Relaxed point defects in KInGe4Se9S (C2)

Each is one defect in a periodic cell, named by the atoms that it adds and removes. Nearby atoms may have rearranged, and its site needn't be the most stable one. Unless it was free, the lattice is the bulk crystal's, which may come from another functional.

One interstitial In atom (Ge12In4K3S3Se27, charge +1), relaxed in r2SCAN+rVV10:
49
Lattice="5.9892 -7.9974 -0.0591 5.9892 7.9974 -0.0591 5.8086 0 17.6419" pbc="T T T"
S 6.037 -5.371 0.031
Se 5.953 5.123 0.039
Ge 1.712 1.236 0.596
Se 3.572 2.64 0.827
Se 9.509 -0.03 1.209
Ge 11.426 -1.347 1.689
Se 6.8 -2.544 2.123
Se 1.268 -0.042 2.565
In 8.858 -3.95 2.84
In 7.01 2.793 2.966
Se 4.847 0.298 3.235
Se 11.019 -2.657 3.599
Ge 6.515 -1.226 4.018
Se 8.456 0.076 4.534
Se 8.371 -5.232 5.055
Ge 4.237 1.381 5.306
Se 5.882 -2.734 5.697
S 5.99 2.703 5.833
K 11.999 0.205 5.881
Ge 7.694 1.331 6.401
Se 9.531 2.736 6.583
Se 3.467 -0.006 7.037
Ge 5.407 -1.306 7.519
Se 6.824 5.398 8.036
Se 7.206 0.023 8.295
In 8.933 4.071 8.762
Se 10.665 0.06 9.164
Se 5.135 -2.646 9.394
Ge 12.424 -1.339 9.901
Se 14.36 -0.06 10.405
Se 8.325 2.685 10.865
Ge 10.192 1.322 11.134
Se 11.764 -2.856 11.575
S 11.894 2.659 11.676
K 5.887 0.01 11.86
Ge 13.572 1.285 12.179
Se 9.474 -5.397 12.568
Se 9.386 0 12.929
Ge 11.276 -1.383 13.346
Se 12.631 5.262 14.028
Se 13.138 -0.101 14.061
In 8.822 -4.025 14.67
Se 16.572 -0.019 15.125
Se 10.963 -2.678 15.26
Ge 6.363 -1.406 15.976
Se 8.31 -0.139 16.49
Se 14.266 2.661 16.808
Ge 16.135 1.299 17.06
K 11.868 0.029 17.235

S in place of one K atom (Ge12In3K2S4Se27, charge +1), loosely relaxed in r2SCAN+rVV10:
48
Lattice="5.9892 -7.9974 -0.0591 5.9892 7.9974 -0.0591 5.8086 0 17.6419" pbc="T T T"
Se 5.985 4.979 0.023
Ge 1.657 0.955 0.586
Se 9.464 -0.155 0.937
Se 3.52 2.509 1.058
Ge 11.3 -1.471 1.597
S 5.222 1.309 1.805
Se 6.835 -2.576 2
Se 1.017 -0.058 2.622
In 8.771 -3.878 3.127
Se 4.376 -0.06 3.376
Se 10.982 -2.696 3.584
Ge 6.527 -1.256 3.883
Se 8.189 0.354 4.23
Se 8.097 -5.375 5.123
Ge 4.046 1.38 5.464
Se 5.818 -2.718 5.55
K 11.544 -0.039 5.904
S 5.727 2.737 5.862
Ge 7.511 1.431 6.251
Se 9.4 2.75 6.495
Se 3.329 -0.203 7.014
Ge 5.37 -1.368 7.46
Se 7.187 -0.009 8.102
Se 6.788 5.357 8.124
In 8.917 4.021 8.753
Se 5.209 -2.785 9.277
Se 10.61 -0.045 9.275
Ge 12.452 -1.352 9.995
Se 14.388 -0.052 10.412
Se 8.296 2.643 10.831
Ge 10.213 1.358 11.177
S 11.954 2.699 11.523
Se 11.951 -2.748 11.817
K 5.962 -0.125 11.805
Ge 13.639 1.356 12.164
Se 9.573 -5.315 12.35
Se 9.453 0.112 13.029
Ge 11.39 -1.196 13.513
Se 6.793 -2.836 14.045
Se 13.146 0.235 14.185
In 9.087 -4.003 14.528
Se 16.824 -0.081 15.015
Se 11.005 -2.503 15.401
Ge 6.492 -1.569 15.962
Se 14.451 2.668 16.626
Se 8.506 -0.479 16.712
Ge 16.222 1.233 16.901
S 12.01 -5.489 17.545

S in place of one K atom (Ge12In3K2S4Se27, charge -1), loosely relaxed in r2SCAN+rVV10:
48
Lattice="5.9892 -7.9974 -0.0591 5.9892 7.9974 -0.0591 5.8086 0 17.6419" pbc="T T T"
Se 6.217 5.205 -0.04
Ge 1.574 1.523 0.242
Se 3.149 3.257 0.171
Se 9.426 -0.219 1.047
Ge 11.505 -1.239 1.532
S 4.71 1.404 2.128
Se 7.087 -2.795 2.333
Se 1.259 0.282 2.29
In 9.385 -4.293 2.715
Se 5.288 5.42 3.5
Se 4.614 -0.178 3.658
Ge 6.715 -1.458 4.144
Se 8.547 -0.065 4.671
Se 8.498 -5.25 5.049
Ge 4.268 1.338 5.583
K 12.127 0.04 5.654
Se 5.837 -2.792 5.904
S 6.068 2.611 5.855
Ge 7.731 1.252 6.451
Se 9.604 2.618 6.693
Se 3.516 0.082 7.413
Ge 5.418 -1.336 7.707
Se 6.841 5.304 8.087
Se 7.264 -0.034 8.402
In 8.978 4.019 8.799
Se 10.788 0.016 9.089
Se 11.108 5.33 9.533
Ge 12.435 -1.44 9.957
Se 14.367 -0.233 10.62
Se 8.313 2.614 10.863
Ge 10.169 1.22 11.075
S 11.842 2.574 11.618
Se 11.797 -2.922 11.668
K 5.822 0.104 11.901
Ge 13.499 1.227 12.267
Se 9.375 -5.38 12.457
Se 9.266 -0.211 12.71
Ge 11.214 -1.408 13.403
Se 6.729 -2.669 13.937
Se 12.833 0.094 14.235
In 8.829 -4.054 14.645
Se 16.369 -0.252 14.986
Se 10.895 -2.672 15.314
Ge 6.365 -1.341 15.825
Se 8.192 0.135 16.153
Se 13.993 2.436 16.517
Ge 15.893 1.143 16.873
S 11.486 -5.366 17.382

S in place of one K atom (Ge12In3K2S4Se27, charge -3), loosely relaxed in r2SCAN+rVV10:
48
Lattice="5.9892 -7.9974 -0.0591 5.9892 7.9974 -0.0591 5.8086 0 17.6419" pbc="T T T"
Se 5.944 5.071 0
S 5.345 0.136 0.354
Ge 1.912 1.201 0.626
Se 3.384 2.993 0.882
Se 9.511 -0.067 1.052
Ge 11.386 -1.41 1.635
Se 6.717 -2.665 2.141
Se 4.91 0.526 2.542
Se 1.148 0.024 2.574
In 8.748 -3.896 3.083
Se 10.943 -2.542 3.642
Ge 6.183 -1.095 3.768
Se 8.19 0.002 4.534
Ge 4.231 1.288 5.233
Se 8.316 -5.191 5.258
Se 5.402 -2.573 5.499
K 12.072 0.099 5.711
S 5.845 2.744 6.14
Ge 7.48 1.304 6.366
Se 9.495 2.468 6.723
Se 3.314 0.19 7.297
Ge 5.119 -1.291 7.473
Se 7.097 -0.181 8.222
Se 6.68 5.256 8.209
In 8.851 3.933 8.747
Se 10.68 -0.028 9.271
Se 10.993 5.271 9.287
Ge 12.469 -1.379 10.032
Se 14.358 -0.037 10.565
Se 8.254 2.573 10.907
Ge 10.163 1.274 11.214
S 11.84 2.671 11.659
K 5.83 -0.148 11.827
Se 11.98 -2.756 11.873
Ge 13.561 1.372 12.3
Se 9.469 -5.272 12.423
Se 9.366 -0.072 12.988
Ge 11.359 -1.251 13.594
Se 6.831 -2.68 14.099
Se 12.988 0.295 14.334
In 8.98 -3.958 14.655
Se 16.538 -0.277 14.949
Se 11.122 -2.683 15.391
Ge 6.608 -1.267 16.072
Se 14.386 2.618 16.653
Ge 16.167 1.115 16.819
Se 9.021 -0.405 17.052
S 12.007 -5.656 17.283

S in place of one K atom (Ge12In3K2S4Se27, charge -2, atomic moments summing to 0.6 μB), loosely relaxed in r2SCAN+rVV10:
48
Lattice="5.9892 -7.9974 -0.0591 5.9892 7.9974 -0.0591 5.8086 0 17.6419" pbc="T T T"
S 5.845 -5.406 -0.004
Se 6.055 5.165 -0.007
S 5.811 0.069 0.435
Ge 1.661 1.378 0.586
Se 3.373 2.919 0.807
Se 9.437 -0.186 1.118
Ge 11.42 -1.352 1.675
Se 6.817 -2.753 2.207
Se 5.153 0.509 2.408
Se 1.237 0.04 2.521
In 8.87 -3.983 3.089
Se 11.119 -2.663 3.572
Ge 6.349 -1.139 3.811
Se 8.343 -0.045 4.559
Se 8.389 -5.195 5.281
Ge 4.23 1.187 5.281
Se 5.354 -2.51 5.489
K 12.115 0.101 5.793
S 5.919 2.69 6.035
Ge 7.565 1.289 6.355
Se 9.561 2.48 6.705
Ge 5.162 -1.252 7.503
Se 3.402 0.288 7.452
Se 7.202 -0.226 8.185
Se 6.718 5.226 8.22
In 8.923 3.951 8.729
Se 10.75 -0.015 9.222
Se 11.082 5.252 9.271
Ge 12.473 -1.419 10.053
Se 14.394 -0.148 10.655
Se 8.318 2.598 10.879
Ge 10.196 1.259 11.167
K 5.934 -0.104 11.585
S 11.88 2.626 11.682
Se 11.878 -2.846 11.844
Ge 13.533 1.269 12.354
Se 9.418 -5.349 12.572
Se 9.333 -0.082 12.908
Ge 11.275 -1.318 13.546
Se 6.767 -2.625 14.052
Se 12.927 0.171 14.361
In 8.874 -3.998 14.742
Se 16.553 -0.049 15.037
Se 10.936 -2.611 15.442
Ge 6.399 -1.313 15.961
Se 8.3 0.014 16.479
Se 14.131 2.547 16.694
Ge 16.004 1.203 17.002

S in place of one In atom (Ge12In2K3S4Se27, charge +1), relaxed in r2SCAN+rVV10:
48
Lattice="5.9892 -7.9974 -0.0591 5.9892 7.9974 -0.0591 5.8086 0 17.6419" pbc="T T T"
S 5.854 -5.261 -0.008
Se 6.41 5.324 0.054
Ge 1.582 1.511 0.711
Se 3.377 3.111 1.109
Se 9.564 -0.123 1.206
Ge 11.578 -1.309 1.715
Se 6.462 -3.042 2.343
Se 1.156 0.283 2.688
S 8.842 -3.643 2.853
Se 4.711 0.028 3.148
Se 5.45 5.18 3.521
Ge 6.308 -1.459 4.093
Se 8.37 -0.401 4.613
Se 8.559 -4.98 4.705
Ge 4.364 1.424 5.057
S 6.153 2.62 5.556
Se 5.433 -2.783 5.807
K 11.797 -0.34 5.895
Ge 7.653 1.137 6.291
Se 9.545 2.439 6.629
Se 3.327 0.35 6.912
Ge 5.088 -1.216 7.529
Se 6.622 5.197 8.102
Se 7.003 -0.023 8.243
In 8.784 3.886 8.685
Se 10.629 -0.033 9.226
Se 10.725 5.495 9.366
Ge 12.381 -1.445 9.949
Se 14.313 -0.13 10.438
Se 8.299 2.617 10.893
Ge 10.195 1.296 11.168
Se 11.818 -2.907 11.702
S 11.871 2.675 11.668
K 5.91 0.123 11.768
Ge 13.538 1.285 12.169
Se 9.446 -5.378 12.483
Se 9.407 -0.043 12.952
Ge 11.312 -1.385 13.422
Se 6.929 -2.477 14.083
Se 13.114 -0.023 14.118
In 8.916 -4.058 14.656
Se 16.711 0.02 15.109
Se 11.023 -2.7 15.334
Ge 6.626 -1.177 15.989
Se 8.455 0.316 16.605
Se 14.175 2.533 16.682
Ge 16.071 1.245 17.03
K 12.097 -0.325 17.485

Se in place of one K atom (Ge12In3K2S3Se28, charge +1), loosely relaxed in r2SCAN+rVV10:
48
Lattice="5.9892 -7.9974 -0.0591 5.9892 7.9974 -0.0591 5.8086 0 17.6419" pbc="T T T"
S 6.029 -5.356 0.121
Ge 1.732 1.323 0.682
Se 9.491 -0.203 0.934
Se 3.631 2.587 0.878
Ge 11.425 -1.432 1.53
Se 6.956 -2.469 2.059
Se 1.429 -0.301 2.343
In 8.903 -3.949 2.9
Se 4.853 0.303 3.241
Se 5.187 5.239 3.473
Ge 6.506 -1.22 3.98
Se 8.477 -0.003 4.518
Se 8.384 -5.272 5.062
Ge 4.286 1.366 5.297
Se 5.779 -2.801 5.577
K 11.967 -0.142 5.89
S 5.984 2.688 5.94
Ge 7.68 1.294 6.314
Se 9.592 2.572 6.682
Se 3.481 0.001 7.07
Ge 5.385 -1.375 7.413
Se 7.273 -0.151 8.163
Se 12.625 -2.814 8.297
In 8.916 3.988 8.725
Se 11.053 5.343 9.278
Se 10.643 -0.107 9.37
Ge 12.448 -1.42 10.152
Se 14.445 -0.2 10.592
Se 8.385 2.702 10.931
Ge 10.273 1.384 11.185
K 6.116 0.019 11.375
S 12.042 2.678 11.559
Se 11.93 -2.786 12.055
Ge 13.649 1.286 12.24
Se 9.523 -5.3 12.535
Se 9.451 0.204 13.076
Ge 11.368 -1.067 13.555
Se 6.635 -2.649 13.85
Se 13.143 0.254 14.333
In 8.621 -4.105 14.636
Se 10.832 -7.676 14.95
Se 10.764 -2.481 15.451
Ge 12.19 6.561 15.721
Se 8.137 0.089 16.18
Se 14.338 2.774 16.864
Ge 16.159 1.318 16.998
Se 9.942 -1.12 17.194
Se 11.742 5.072 17.431

Se in place of one K atom (Ge12In3K2S3Se28, charge -1), loosely relaxed in r2SCAN+rVV10:
48
Lattice="5.9892 -7.9974 -0.0591 5.9892 7.9974 -0.0591 5.8086 0 17.6419" pbc="T T T"
S 5.959 -5.486 -0.047
Se 6.205 5.061 0.016
Ge 1.749 1.261 0.523
Se 6.293 -0.948 0.613
Se 3.542 2.744 0.678
Se 9.566 -0.267 1.1
Ge 5.596 6.629 1.678
Se 6.537 -2.58 2.184
Se 1.381 -0.015 2.511
In 8.981 -3.814 2.69
Se 4.85 0.464 3.192
Se 11.138 -2.631 3.53
Ge 6.333 -1.126 4.102
Se 8.387 -0.082 4.694
Se 8.344 -5.073 4.912
Ge 4.219 1.506 5.25
Se 5.498 -2.608 5.726
K 12.013 0.068 5.719
S 5.949 2.789 5.927
Ge 7.577 1.36 6.391
Se 9.512 2.625 6.695
Se 3.335 0.299 7.134
Ge 5.154 -1.167 7.571
Se 6.683 5.355 8.064
Se 7.057 0.031 8.306
In 8.816 4.05 8.75
Se 10.627 0.045 9.161
Se 10.907 5.457 9.379
Ge 12.373 -1.352 9.926
Se 14.323 -0.122 10.464
Se 8.286 2.706 10.906
Ge 10.171 1.35 11.117
S 11.902 2.679 11.557
Se 11.78 -2.81 11.67
K 5.938 0.021 11.871
Ge 13.543 1.291 12.19
Se 9.474 -5.39 12.409
Se 9.379 0.028 12.905
Ge 11.28 -1.324 13.438
Se 6.809 -2.745 14.001
Se 13.014 0.108 14.17
In 8.969 -4.085 14.613
Se 16.626 -0.183 15.044
Se 10.985 -2.655 15.31
Ge 6.491 -1.467 15.928
Se 8.384 -0.132 16.448
Se 14.248 2.486 16.607
Ge 16.09 1.131 16.964

Se in place of one K atom (Ge12In3K2S3Se28, charge -3), loosely relaxed in r2SCAN+rVV10:
48
Lattice="5.9892 -7.9974 -0.0591 5.9892 7.9974 -0.0591 5.8086 0 17.6419" pbc="T T T"
Se 6.074 5.065 -0.046
S 5.782 -5.662 0.237
Se 8.894 -0.439 0.561
Ge 1.647 1.136 0.703
Se 3.412 2.667 0.83
Ge 11.26 -1.25 1.508
Se 6.682 -2.631 2.154
Se 1.333 -0.241 2.598
In 8.839 -3.917 2.845
Se 4.832 0.382 3.185
Se 11.003 -2.675 3.452
Ge 6.39 -1.218 3.958
Se 8.409 -0.113 4.602
Se 8.333 -5.205 5.087
Ge 4.214 1.41 5.24
Se 5.639 -2.729 5.619
K 11.967 -0.173 5.74
S 5.949 2.678 5.917
Ge 7.601 1.252 6.352
Se 9.524 2.524 6.692
Se 3.384 0.058 7.02
Ge 5.232 -1.36 7.494
Se 6.721 5.22 8.242
Se 7.083 -0.087 8.261
In 8.875 3.919 8.807
Se 10.62 -0.22 9.323
Se 11.045 5.259 9.31
Ge 12.573 -1.361 10.068
Se 14.406 0.078 10.253
Se 8.237 2.466 10.842
Ge 10.245 1.288 11.171
S 11.896 2.721 11.352
K 5.721 0.018 11.799
Se 12.269 -2.631 12.041
Se 9.461 -5.23 12.135
Ge 13.528 1.284 12.262
Se 9.54 0.004 13.017
Ge 11.53 -1.138 13.776
Se 6.833 -2.639 13.905
In 9.08 -3.968 14.334
Se 12.871 0.477 14.91
Se 16.682 -0.056 14.956
Se 10.983 -2.681 15.433
Ge 6.446 -1.477 15.909
Se 8.295 -0.094 16.501
Se 14.387 2.83 16.472
Ge 15.921 1.137 16.889
Se 12.344 -0.038 17.239

Se in place of one K atom (Ge12In3K2S3Se28, charge -2, atomic moments summing to 0.6 μB), loosely relaxed in r2SCAN+rVV10:
48
Lattice="5.9892 -7.9974 -0.0591 5.9892 7.9974 -0.0591 5.8086 0 17.6419" pbc="T T T"
Ge 1.757 1.216 0.528
Se 3.633 2.571 0.811
Se 9.457 -0.015 1.005
Ge 11.382 -1.288 1.571
Se 6.777 -2.663 2.112
Se 1.219 -0.007 2.508
In 8.902 -3.975 2.765
Se 4.85 0.188 3.171
Se 11.002 -2.604 3.473
Ge 6.456 -1.336 3.988
Se 8.424 -0.153 4.641
Se 8.371 -5.301 4.956
Ge 4.242 1.306 5.18
Se 5.747 -2.832 5.675
S 5.938 2.632 5.815
K 11.837 -0.138 6.026
Ge 7.592 1.243 6.353
Se 9.507 2.534 6.653
Se 3.385 -0.024 6.956
Ge 5.258 -1.393 7.482
Se 7.032 -0.034 8.286
Se 6.671 5.155 8.274
In 8.867 3.899 8.787
Se 11.03 5.243 9.305
Se 10.53 -0.327 9.385
Ge 12.564 -1.371 10.061
Se 14.34 0.147 10.108
Se 8.207 2.445 10.818
Ge 10.209 1.268 11.161
S 11.88 2.663 11.377
K 5.668 0.055 11.724
Se 12.372 -2.605 12.092
Se 9.405 -5.28 12.196
Ge 13.507 1.169 12.22
Se 9.485 0.031 13.042
Ge 11.434 -1.167 13.753
Se 6.638 -2.704 13.95
In 8.907 -4.011 14.349
Se 16.608 0.041 14.972
Se 12.747 0.404 15.105
Se 10.849 -2.734 15.375
Ge 6.378 -1.382 15.855
Se 8.362 -0.235 16.485
Se 14.409 2.879 16.626
Ge 16.125 1.363 16.916
Se 12.019 -0.003 17.247
S 11.911 -5.395 17.544
Se 11.721 5.166 17.558

Se in place of one In atom (Ge12In2K3S3Se28, charge +1), relaxed in r2SCAN+rVV10:
48
Lattice="5.9892 -7.9974 -0.0591 5.9892 7.9974 -0.0591 5.8086 0 17.6419" pbc="T T T"
S 5.866 -5.268 -0.018
Se 6.39 5.293 0.075
Ge 1.612 1.505 0.667
Se 3.435 3.057 0.952
Se 9.58 -0.1 1.237
Ge 11.606 -1.277 1.708
Se 6.415 -2.942 2.292
Se 1.202 0.289 2.664
Se 8.942 -3.554 2.814
Se 4.703 0.132 3.167
Se 5.461 5.215 3.544
Ge 6.275 -1.4 4.065
Se 8.354 -0.355 4.589
Se 8.559 -4.969 4.748
Ge 4.367 1.465 5.109
S 6.161 2.662 5.613
Se 5.393 -2.762 5.757
K 11.855 -0.258 5.961
Ge 7.657 1.15 6.3
Se 9.563 2.429 6.657
Se 3.346 0.39 6.97
Ge 5.098 -1.208 7.496
Se 6.604 5.176 8.125
Se 7.034 -0.061 8.231
In 8.782 3.884 8.694
Se 10.616 -0.054 9.228
Se 10.726 5.503 9.332
Ge 12.364 -1.464 9.969
Se 14.315 -0.179 10.456
Se 8.307 2.613 10.906
Ge 10.19 1.273 11.172
Se 11.792 -2.938 11.71
S 11.874 2.646 11.662
K 5.938 0.107 11.782
Ge 13.531 1.249 12.174
Se 9.443 -5.417 12.486
Se 9.386 -0.058 12.958
Ge 11.296 -1.4 13.417
Se 6.893 -2.534 14.097
Se 13.097 -0.043 14.128
In 8.904 -4.09 14.651
Se 16.672 -0.034 15.12
Se 11.002 -2.716 15.327
Ge 6.596 -1.22 15.993
Se 8.433 0.259 16.565
Se 14.174 2.509 16.686
Ge 16.081 1.237 17.031
K 12.065 -0.308 17.49

K in place of one S atom (Ge12In3K4S2Se27, charge -1), loosely relaxed in r2SCAN+rVV10:
48
Lattice="5.9892 -7.9974 -0.0591 5.9892 7.9974 -0.0591 5.8086 0 17.6419" pbc="T T T"
Ge 1.633 1.219 0.481
Se 3.745 2.41 0.777
Se 9.751 0.551 1.242
K 2.799 -2.989 1.44
Ge 11.36 -1.113 1.669
Se 6.811 -2.783 2.082
Se 1.407 -0.21 2.599
In 9.033 -4.107 2.654
Se 4.906 0.042 3.194
Se 10.947 -2.579 3.478
Ge 6.536 -1.468 4.005
Se 8.501 -0.3 4.677
Se 8.452 -5.329 4.926
Ge 4.295 1.261 5.178
K 12.054 0.028 5.618
Se 5.848 -2.948 5.719
S 6.011 2.567 5.753
Ge 7.638 1.158 6.322
Se 9.525 2.509 6.584
Se 3.459 -0.131 6.907
Ge 5.353 -1.454 7.487
Se 6.83 5.284 8.026
Se 7.095 -0.071 8.292
In 8.913 3.884 8.712
Se 10.699 -0.065 9.168
Se 11.03 5.254 9.342
Ge 12.501 -1.419 9.887
Se 14.381 -0.043 10.367
Se 8.31 2.513 10.84
Ge 10.206 1.186 11.145
Se 11.927 -2.891 11.625
S 11.859 2.573 11.697
K 5.777 0.042 11.926
Ge 13.61 1.279 12.182
Se 9.42 -5.278 12.461
Se 9.473 -0.126 12.968
Ge 11.406 -1.445 13.426
Se 6.624 -2.559 13.99
Se 13.266 -0.124 14.081
In 8.724 -3.939 14.638
Se 11.008 -7.466 15.199
Se 11.068 -2.844 15.248
Ge 6.443 -1.204 15.914
Se 14.159 2.704 16.639
Se 8.56 -0.486 16.693
Ge 10.654 -5.924 17.223
K 12.336 0.054 17.467
Se 11.444 5.389 17.527

K in place of one Se atom (Ge12In3K4S3Se26, charge +1), relaxed in r2SCAN+rVV10:
48
Lattice="5.9892 -7.9974 -0.0591 5.9892 7.9974 -0.0591 5.8086 0 17.6419" pbc="T T T"
S 6.069 -5.23 0.026
K 6.19 0.014 0.225
Ge 1.835 1.427 0.432
Se 3.768 2.73 0.495
Ge 5.813 6.673 1.213
Se 9.764 -0.109 1.307
Se 7.136 -2.615 2.312
Se 1.525 -0.007 2.287
In 9.349 -3.931 2.672
Se 5.787 4.975 2.843
Se 4.91 -0.104 3.436
Ge 6.75 -1.363 4.253
Se 8.564 -5.336 4.701
Se 8.625 0.014 4.743
Ge 4.406 1.332 5.273
K 12.251 -0.507 5.39
S 6.079 2.716 5.763
Se 6.166 -2.805 6.03
Ge 7.743 1.393 6.465
Se 9.587 2.776 6.77
Se 3.509 0.078 7.075
Ge 5.421 -1.233 7.627
Se 12.696 -2.593 8.168
Se 7.134 0.195 8.423
In 8.896 4.155 8.845
Se 10.68 0.186 9.18
Se 5.003 -2.461 9.572
Ge 12.345 -1.251 10.04
Se 14.269 0.019 10.654
Se 8.251 2.793 11.006
Ge 10.06 1.336 11.143
Se 11.683 -2.757 11.742
K 5.673 0.148 11.869
S 11.694 2.694 11.873
Ge 13.41 1.355 12.396
Se 9.259 -5.268 12.821
Se 9.173 -0.03 12.891
Ge 11.102 -1.308 13.502
Se 12.829 0.096 14.339
K 9.657 2.968 14.592
Se 12.291 5.129 14.608
In 8.635 -3.997 14.993
Se 16.457 0.08 15.286
Se 10.802 -2.609 15.407
Se 8.217 -0.028 16.305
Ge 12.167 6.734 16.335
Ge 16.115 1.416 17.23
Se 14.202 2.741 17.166

K in place of one Se atom (Ge12In3K4S3Se26, charge -1), relaxed in r2SCAN+rVV10:
48
Lattice="5.9892 -7.9974 -0.0591 5.9892 7.9974 -0.0591 5.8086 0 17.6419" pbc="T T T"
K 5.725 0.134 0.01
S 5.864 -5.25 0.081
Ge 1.772 1.508 0.276
Se 3.618 2.943 0.734
Ge 5.447 6.375 1.247
Se 9.501 0.068 1.39
Se 1.465 -0.124 1.954
Se 6.876 -2.788 2.422
In 9.24 -3.854 2.982
K 11.299 2.04 3.436
Se 11.277 -2.446 3.506
Se 4.76 -0.083 3.494
Ge 6.544 -1.422 4.279
Se 8.517 -0.27 4.913
Se 8.45 -5.332 4.983
Ge 4.276 1.265 5.405
S 6.033 2.565 5.874
Se 5.933 -2.839 6.07
Ge 7.651 1.188 6.561
Se 9.556 2.512 6.823
Se 3.425 -0.032 7.189
Ge 5.322 -1.322 7.783
Se 6.803 5.255 8.173
Se 7.1 0.039 8.562
In 8.929 3.982 8.864
Se 10.906 0.115 9.185
Se 11 5.345 9.611
Ge 12.509 -1.423 10.004
Se 14.482 -0.273 10.698
Se 8.482 2.656 11.092
Ge 10.314 1.217 11.195
Se 11.864 -2.942 11.714
S 11.957 2.526 11.949
Ge 13.66 1.154 12.379
Se 9.509 -5.437 12.668
K 6.217 0.52 12.698
Se 9.452 -0.265 12.821
Ge 11.347 -1.499 13.504
Se 6.706 -2.57 14.095
Se 13.127 -0.165 14.316
In 8.742 -4.011 14.707
K 9.529 4.44 15.202
Se 10.947 -2.753 15.416
Se 16.62 -0.225 15.421
Se 8.33 0.77 15.81
Ge 6.833 -1.345 16.284
Se 14.135 2.651 16.781
Ge 16.015 1.268 17.161

K in place of one Se atom (Ge12In3K4S3Se26, charge -3), loosely relaxed in r2SCAN+rVV10:
48
Lattice="5.9892 -7.9974 -0.0591 5.9892 7.9974 -0.0591 5.8086 0 17.6419" pbc="T T T"
S 6.088 -5.484 0.336
Se 3.668 2.683 0.708
Se 9.285 -0.107 0.806
Ge 1.735 0.995 1.258
Ge 11.543 -1.073 1.351
Se 7.052 -2.501 2.018
In 9.212 -3.928 2.703
Se 4.628 -0.082 3.196
Se 11.168 -2.356 3.424
Ge 6.4 -1.486 3.994
K 8.567 5.124 4.034
Se 8.189 -5.333 4.687
Se 8.156 -0.019 4.692
Ge 3.809 1.045 5.185
Se 5.689 -3.029 5.596
K 11.44 0.231 5.826
S 5.451 2.304 6.122
Se 2.674 -0.502 6.531
Se 9.115 2.793 6.477
Ge 7.356 1.186 6.588
Ge 5.204 -1.165 7.263
Se 12.608 -2.706 8.165
Se 7.508 0.003 8.567
In 8.882 4.086 8.739
Se 4.988 -2.558 9.25
Se 10.41 -0.093 9.322
Ge 12.446 -1.221 9.966
Se 14.495 -0.008 10.387
Se 8.393 2.853 11.023
Ge 10.205 1.406 11.189
S 12.007 2.695 11.479
K 6.014 0.114 11.678
Se 11.978 -2.678 11.79
Ge 13.712 1.398 12.123
Se 9.547 -5.164 12.412
Se 9.557 0.221 13.138
Ge 11.45 -1.188 13.525
Se 6.898 -2.439 13.92
Se 13.294 0.176 14.127
In 8.98 -3.803 14.615
Se 10.961 -7.618 15.024
Se 11.157 -2.55 15.382
Ge 6.474 -1.282 15.96
Se 14.388 2.879 16.679
Se 8.382 -0.245 16.857
Ge 16.212 1.409 17.043
Se 11.385 5.166 17.299
K 11.86 0.483 17.53

K in place of one Se atom (Ge12In3K4S3Se26, charge -2, atomic moments summing to 0.7 μB), loosely relaxed in r2SCAN+rVV10:
48
Lattice="5.9892 -7.9974 -0.0591 5.9892 7.9974 -0.0591 5.8086 0 17.6419" pbc="T T T"
K 6.168 0.296 0.046
Se 6.169 5.392 0.139
Se 3.776 2.816 0.604
Ge 1.846 1.304 0.79
Se 9.809 0.187 1.262
Ge 5.981 7.143 1.84
Se 7.102 -2.459 1.967
In 9.277 -3.806 2.678
Se 4.558 -0.168 3.134
Se 11.27 -2.376 3.601
Ge 6.397 -1.475 3.962
K 8.651 5.048 4.054
Se 8.128 -5.408 4.392
Se 8.088 0.102 4.543
Ge 3.731 1.014 5.095
Se 5.786 -2.98 5.627
K 11.26 0.116 6.008
S 5.354 2.293 6.044
Se 2.529 -0.482 6.414
Ge 7.298 1.223 6.5
Se 9.078 2.799 6.475
Ge 5.133 -1.121 7.278
Se 12.539 -2.748 8.175
Se 7.456 -0.09 8.396
In 8.833 4.082 8.737
Se 10.935 5.42 9.186
Se 10.39 -0.136 9.356
Ge 12.37 -1.316 10.005
Se 14.379 -0.07 10.436
Se 8.301 2.786 10.97
Ge 10.133 1.381 11.19
S 11.92 2.687 11.51
K 5.988 -0.044 11.556
Se 11.898 -2.745 11.841
Ge 13.596 1.356 12.157
Se 9.475 -5.261 12.457
Se 9.43 0.177 13.108
Ge 11.319 -1.22 13.526
Se 6.783 -2.597 14.07
Se 13.122 0.178 14.174
In 8.935 -3.916 14.647
Se 16.757 0.102 15.102
Se 11.043 -2.568 15.401
Ge 6.568 -1.264 16
Se 8.473 0.025 16.511
Se 14.391 2.74 16.74
Ge 16.323 1.446 17.05
S 12.051 -5.24 17.533

Ge in place of one Se atom (Ge13In3K3S3Se26, charge -2), loosely relaxed in r2SCAN+rVV10:
48
Lattice="5.9892 -7.9974 -0.0591 5.9892 7.9974 -0.0591 5.8086 0 17.6419" pbc="T T T"
Se 6.211 5.16 0.03
K 5.905 0.166 0.474
Se 3.667 2.964 0.519
Ge 1.797 1.518 0.618
Se 9.865 0.027 1.272
Ge 5.939 6.764 1.812
Se 6.866 -2.63 2.256
In 9.116 -3.789 2.709
Ge 7.283 -7.372 2.819
Se 3.574 -0.317 3.053
Se 5.291 5.37 3.601
Ge 6.397 -1.275 4.209
Se 8.514 -5.132 4.914
Ge 4.065 1.09 4.928
Se 8.724 -0.565 4.979
S 6.014 2.19 5.145
K 11.881 0.116 5.929
Se 5.964 -3.002 5.988
Ge 7.639 1.061 6.233
Se 9.338 2.684 6.502
Se 3.359 -0.055 6.907
Ge 5.255 -1.4 7.5
Se 12.544 -2.73 8.042
Se 6.836 0.197 8.319
In 8.783 4 8.636
Se 10.502 -0.015 9.222
Se 10.75 5.482 9.454
Ge 12.304 -1.384 9.927
Se 14.238 -0.089 10.447
Se 8.222 2.683 10.843
Ge 10.106 1.354 11.139
S 11.831 2.693 11.609
Se 11.738 -2.785 11.737
K 5.887 0.021 11.827
Ge 13.49 1.316 12.198
Se 9.427 -5.381 12.485
Se 9.337 0.095 12.986
Ge 11.22 -1.281 13.483
Se 6.876 -2.627 14.046
Se 13.006 0.105 14.181
In 8.928 -4.054 14.702
Se 16.705 -0.098 15.102
Se 11.004 -2.628 15.362
Ge 6.584 -1.358 16.009
Se 8.448 0.018 16.538
Se 14.297 2.504 16.691
Ge 16.27 1.284 17.028
S 11.921 -5.242 17.296
